Relaxed structures: Fm-3m LiI(110) on F-43m ZnTe(110)

1 cell of LiI(110) on 1 of ZnTe(110), with [1-10] along [1-10]; the film is strained by +1.9% and +1.9% in the plane and −0.9% along its normal. The learned potential PET-MAD placed the film on the substrate, for up to three pairs of terminations. DFT then relaxed up to 6 Å on each side of the interface, with the rest of the substrate held and the rest of the film rigid, and the same atoms of each slab alone.

The interface (9 I, 9 Li, 9 Te and 9 Zn atoms), relaxed in r2SCAN+rVV10:
36
Lattice="4.303 0 0 0 6.0853 0 0 0 50.4" pbc="T T F"
Te 2.148 4.4 7.118
Zn 4.298 5.62 7.846
Zn 2.15 3.059 9.379
Te 4.3 1.528 9.484
Te 2.152 4.547 11.587
Zn 0.001 6.075 11.631
Te 0 1.521 13.753
Zn 2.151 3.043 13.753
Zn 0 0 15.905
Te 2.151 4.564 15.905
Te 0 1.521 18.056
Zn 2.151 3.043 18.056
Te 2.159 4.56 20.21
Zn 0.007 6.074 20.189
Te 0.011 1.546 22.316
Zn 2.162 3.066 22.388
Zn 0.022 5.966 24.29
Te 2.174 4.469 24.59
I 0.04 1.271 26.693
Li 0.066 4.111 26.759
Li 2.2 1.159 28.673
I 2.213 4.257 28.766
I 0.068 1.212 30.811
Li 0.072 4.258 30.837
Li 2.223 1.212 32.904
I 2.223 4.255 32.904
I 0.072 1.212 34.996
Li 0.072 4.255 34.996
Li 2.223 1.212 37.088
I 2.223 4.255 37.088
I 0.069 1.21 39.147
Li 0.071 4.264 39.065
I 2.226 4.256 41.187
Li 2.234 1.223 41.466
Li 0.074 4.267 42.922
I 0.08 1.21 43.347

The strained slab of Fm-3m LiI(110) alone (9 I and 9 Li atoms), relaxed in r2SCAN+rVV10:
18
Lattice="4.303 0 0 0 6.0853 0 0 0 30.24" pbc="T T F"
I 0.091 1.205 6.765
Li 0.078 4.498 7.204
Li 2.244 1.227 8.657
I 2.226 4.24 8.924
I 0.072 1.213 10.965
Li 0.062 4.273 11.043
Li 2.231 1.214 13.031
I 2.231 4.257 13.031
I 0.079 1.214 15.123
Li 0.079 4.257 15.123
Li 2.231 1.214 17.216
I 2.231 4.257 17.216
Li 0.079 4.266 19.192
I 0.077 1.212 19.274
I 2.233 4.258 21.314
Li 2.241 1.225 21.593
Li 0.082 4.269 23.049
I 0.087 1.213 23.475
